Relaxed surfaces of AsFSrBa (P-1)

Miller indices refer to the conventional cell with roughly a = 7.5 Å, b = 8.3 Å, c = 7.5 Å, alpha = 90.0°, beta = 101.5°, gamma = 90.0°. A slab's termination, or an adsorbate's site, needn't be the most stable one. Unless it was free, the lattice is the bulk crystal's, which may come from another functional.

A (102) slab (16 As, 16 Ba, 16 F and 16 Sr atoms), relaxed in r2SCAN:
64
Lattice="8.2939 0 0 0.1051 18.2083 0 0 0 26.108" pbc="T T F"
As 7.433 3.132 8.095
Ba 6.048 9.417 8.106
Ba 7.256 14.279 8.121
Sr 6.199 0.322 8.336
As 4.727 12.324 8.255
Ba 2 10.723 8.484
Sr 5.026 5.056 8.625
F 5.357 16.104 8.568
F 6.761 6.805 8.811
Sr 1.769 1.7 8.867
Ba 0.89 5.837 8.858
As 0.616 16.966 8.92
F 1.167 13.229 9.041
Sr 3.136 14.887 9.004
As 3.485 7.884 9.059
F 2.863 3.95 9.187
As 7.785 10.022 10.784
As 4.571 0.968 10.994
F 5.217 4.88 11.055
Sr 6.152 7.325 11.222
F 1.29 2.011 11.264
Ba 7.149 2.922 11.254
Ba 6.26 16.33 11.267
Sr 5.124 11.954 11.39
Sr 3.088 3.719 11.782
Sr 2.146 8.508 11.829
F 6.878 13.701 11.818
Ba 1.96 17.524 11.765
Ba 0.992 12.778 11.891
As 0.519 5.671 12.091
As 3.576 14.728 12.146
F 2.944 10.893 12.163
F 5.373 11.752 13.945
As 4.741 7.917 13.962
As 7.798 16.974 14.016
Ba 7.325 9.867 14.217
Sr 5.124 0.717 14.326
Ba 6.357 5.121 14.343
F 1.439 8.943 14.29
Sr 6.171 14.137 14.279
Sr 3.193 10.69 14.718
F 6.922 2.425 14.844
Ba 2.057 6.314 14.841
Ba 1.063 1.514 14.853
Sr 2.165 15.319 14.886
As 3.64 3.468 15.114
F 3.1 17.765 15.053
As 0.532 12.622 15.324
F 5.349 0.486 16.921
As 4.832 14.761 17.049
Sr 5.181 7.757 17.103
F 7.15 9.416 17.067
Sr 6.443 2.736 17.241
As 7.701 5.679 17.188
F 1.556 15.839 17.297
Ba 7.427 16.807 17.25
F 2.96 6.54 17.54
Sr 3.291 17.588 17.483
Ba 6.317 11.921 17.624
Sr 2.012 4.114 17.772
As 3.59 10.321 17.853
As 0.779 1.304 18.013
Ba 1.061 8.365 17.987
Ba 2.269 13.227 18.002

A (110) slab (8 As, 8 Ba, 8 F and 8 Sr atoms), relaxed in r2SCAN:
32
Lattice="7.5202 0 0 1.7003 10.9995 0 0 0 26.9753" pbc="T T F"
F 6.874 2.746 8.038
Ba 4.701 1.578 8.892
Sr 1.001 1.354 9.088
Ba 7.39 5.223 9.065
F 8.629 7.449 9.45
As 4.684 9.887 9.513
As 2.616 3.87 9.932
Sr 3.339 7.105 10.314
Sr 7.322 8.905 10.951
As 6.597 1.11 11.426
As 6.353 6.018 11.979
F 2.219 8.215 12.199
Ba 3.47 10.625 12.435
Ba 4.447 3.511 12.53
Sr 0.755 3.607 12.77
F 6.776 9.14 13.421
F 2.444 1.859 13.555
Sr 8.465 7.392 14.205
Ba 4.773 7.489 14.445
Ba 5.751 0.374 14.541
F 7.001 2.784 14.776
As 2.867 4.982 14.996
As 2.624 9.889 15.549
Sr 1.899 2.094 16.024
Sr 5.882 3.895 16.661
As 6.604 7.13 17.043
As 4.537 1.113 17.462
F 0.591 3.55 17.525
Ba 1.83 5.777 17.91
Sr 8.22 9.645 17.887
Ba 4.52 9.421 18.083
F 2.347 8.254 18.937

A (-111) slab (12 As, 12 Ba, 12 F and 12 Sr atoms), relaxed in r2SCAN:
48
Lattice="9.4332 0 0 -4.5574 10.1593 0 0 0 29.4334" pbc="T T F"
F 4.916 9.428 7.159
Sr 3.16 8.245 8.136
F 2.926 5.971 8.496
Sr -2.664 9.726 8.542
Ba 0.477 5.283 8.992
As 0.204 8.643 9.002
Ba 5.278 1.699 9.18
As 2.332 2.496 9.773
As 7.137 4.204 10.304
Ba 4.109 5.234 10.712
Ba -0.457 1.57 10.807
As 4.757 8.483 10.761
Sr -1.783 7.115 11.462
F 0.652 6.392 11.605
F 5.613 1.081 11.787
Sr 1.486 8.75 11.96
Sr 3.186 1.421 12.698
F 4.071 3.793 12.91
F -0.924 9.078 12.863
Sr 6.509 3.023 13.211
Ba 0.627 4.932 13.781
As -0.004 1.76 13.906
Ba 5.198 8.653 13.995
As -2.319 5.962 14.52
As 2.339 7.583 14.913
Ba 4.255 4.891 15.438
As 4.581 1.624 15.527
Ba -0.608 8.612 15.653
Sr 7.501 0.362 16.222
F -4.052 9.751 16.524
F 0.943 4.466 16.571
Sr 1.39 1.963 16.736
Sr -1.467 4.795 17.474
F 8.397 2.304 17.646
F -0.633 7.153 17.828
Sr 1.802 6.429 17.972
Ba 5.034 1.815 18.627
As 4.695 5.061 18.673
Ba 5.343 8.31 18.721
As 2.315 9.34 19.129
As 2.244 0.889 19.66
Ba -0.702 1.685 20.254
As -0.185 4.901 20.432
Ba -0.458 8.261 20.442
Sr 2.683 3.818 20.891
F -2.906 7.573 20.937
Sr 6.292 5.299 21.297
F 4.536 4.116 22.275

A (111) slab (12 As, 12 Ba, 12 F and 12 Sr atoms), relaxed in r2SCAN:
48
Lattice="11.1347 0 0 -4.9598 9.964 0 0 0 28.3181" pbc="T T F"
Ba 5.235 1.705 8.04
F 4.803 4.047 8.754
Sr 3.269 8.678 8.878
Ba -2.468 7.761 9.019
Sr 2.524 4.245 9.543
As 0.924 7.066 9.686
As 2.811 0.99 9.758
F -2.668 5.467 10.022
As 7.475 1.414 10.111
As 5.725 7.723 10.385
Ba -0.354 1.032 10.616
Sr 6.326 4.628 10.723
F 0.773 3.474 11.004
F 3.776 4.476 11.603
Sr 0.041 9.638 11.576
Ba -0.835 5.322 11.897
Ba 3.135 7.029 12.307
F -1.323 7.924 12.736
Sr 2.291 2.614 12.787
Ba 7.619 1.615 13.338
Sr -3.781 8.005 13.318
F 1.767 8.908 13.354
As -0.242 0.937 13.848
As 7.686 4.823 13.792
As 4.606 1.36 14.526
As 1.399 5.246 14.47
Ba 4.673 4.568 14.98
F 5.565 7.239 14.964
Sr -0.022 8.142 15
Sr -1.134 3.569 15.531
F -2.479 8.222 15.582
Ba 4.197 9.118 16.011
Ba 1.992 0.861 16.421
F 8.516 1.706 16.715
Sr 7.291 6.508 16.742
F 0.384 2.709 17.314
Sr 5.965 1.554 17.595
Ba 1.511 5.151 17.702
As 1.607 8.424 17.933
As 4.817 4.769 18.207
F 3.825 0.716 18.296
As -1.654 5.193 18.56
As 6.408 9.081 18.632
Sr 9.768 1.938 18.775
Ba -1.335 8.386 19.299
Sr 4.062 7.469 19.441
F 7.488 2.135 19.564
Ba 7.056 4.478 20.278

A (010) slab (8 As, 8 Ba, 8 F and 8 Sr atoms), relaxed in r2SCAN:
32
Lattice="7.5262 0 0 -1.6085 7.3462 0 0 0 31.279" pbc="T T F"
As 4.669 2.551 8.239
Sr 5.573 5.429 8.529
F 0.74 0.295 8.781
Sr 3.055 0.127 9.46
Ba 2.143 3.571 9.606
F 0.116 5.272 9.805
Ba 6.586 1.517 10.458
As 3.769 5.954 11.007
As 1.99 1.433 12.125
Ba -0.592 5.777 12.445
F 5.867 2.111 12.93
Ba 3.688 3.726 13.472
Sr 4.502 0.116 13.721
F 5.214 6.691 14.432
Sr 0.08 1.893 14.69
As 1.18 5.086 15.049
As 4.841 2.375 16.23
Sr 5.94 5.568 16.589
F 0.806 0.77 16.847
Sr 3.128 0 17.558
Ba 2.333 3.735 17.807
F 0.154 5.351 18.349
Ba 6.612 1.685 18.834
As 4.031 6.028 19.154
As 2.251 1.507 20.272
Ba -0.566 5.945 20.821
F 5.905 2.189 21.474
Ba 3.878 3.89 21.673
Sr 2.966 7.334 21.819
F 5.28 7.167 22.498
Sr 0.448 2.032 22.75
As 1.352 4.91 23.04

A (102) slab (24 As, 24 Ba, 24 F and 24 Sr atoms), relaxed in r2SCAN with the first 32 atoms held:
96
Lattice="8.2939 0 0 0.1051 18.2083 0 0 0 32.1799" pbc="T T F"
F 5.345 11.749 13.972
As 7.815 16.949 14.018
As 4.709 7.865 14.053
Ba 7.304 9.802 14.129
Sr 6.143 14.148 14.221
Ba 6.327 5.075 14.299
F 1.439 8.928 14.299
Sr 5.082 0.701 14.386
F 6.866 2.394 14.844
Ba 1.978 6.248 14.845
Sr 3.224 10.621 14.758
Sr 2.268 15.382 14.923
Ba 1.002 1.521 15.015
As 3.596 3.457 15.091
As 0.596 12.582 15.126
F 3.065 17.782 15.172
F 5.334 0.426 17.008
As 7.803 5.627 17.053
As 4.803 14.751 17.089
Ba 7.397 16.688 17.165
Sr 6.131 2.826 17.257
Ba 6.421 11.961 17.335
F 1.533 15.814 17.335
Sr 5.175 7.587 17.422
Sr 3.317 17.508 17.794
F 6.96 9.281 17.88
Ba 2.072 13.134 17.881
Sr 2.256 4.06 17.959
Ba 1.095 8.407 18.051
As 3.69 10.343 18.126
As 0.584 1.259 18.162
F 3.054 6.46 18.208
As 7.426 3.132 8.096
Ba 6.04 9.407 8.125
Ba 7.25 14.285 8.121
Sr 6.191 0.324 8.318
As 4.72 12.317 8.267
Ba 1.995 10.719 8.499
F 5.35 16.107 8.54
Sr 5.017 5.041 8.643
F 6.745 6.799 8.836
Sr 1.767 1.7 8.858
Ba 0.878 5.834 8.863
As 0.61 16.969 8.922
F 1.166 13.231 9.008
Sr 3.137 14.903 8.999
As 3.477 7.879 9.08
F 2.85 3.951 9.187
As 7.766 10.005 10.817
As 4.565 0.967 10.973
F 5.205 4.868 11.08
F 1.282 2.006 11.248
Sr 6.115 7.306 11.242
Ba 7.142 2.9 11.263
Ba 6.275 16.358 11.255
Sr 5.122 11.965 11.391
Sr 3.07 3.697 11.796
F 6.886 13.706 11.786
Ba 1.952 17.545 11.774
Sr 2.154 8.495 11.859
Ba 1.024 12.792 11.876
As 0.503 5.672 12.081
As 3.603 14.765 12.143
F 2.971 10.876 12.185
As 4.796 3.444 20.037
F 5.428 7.332 19.995
As 7.896 12.536 20.099
Ba 7.375 5.417 20.304
Sr 6.245 9.714 20.321
Ba 6.447 0.663 20.406
F 1.513 4.502 20.394
Sr 5.329 14.512 20.384
Sr 3.277 6.243 20.789
Ba 2.124 1.85 20.925
Sr 2.284 10.903 20.938
Ba 1.257 15.309 20.917
F 7.117 16.203 20.932
F 3.194 13.34 21.1
As 3.834 17.241 21.207
As 0.633 8.204 21.363
F 5.549 14.258 22.993
As 4.922 10.329 23.1
Sr 5.262 3.306 23.181
F 7.233 4.977 23.172
As 7.789 1.239 23.258
F 1.654 11.409 23.344
Ba 7.521 12.375 23.317
Sr 6.632 16.508 23.322
Sr 3.382 13.168 23.537
F 3.049 2.101 23.64
Ba 6.404 7.49 23.68
As 3.679 5.891 23.913
Sr 2.208 17.884 23.862
Ba 1.149 3.924 24.059
Ba 2.359 8.801 24.055
As 0.973 15.076 24.084
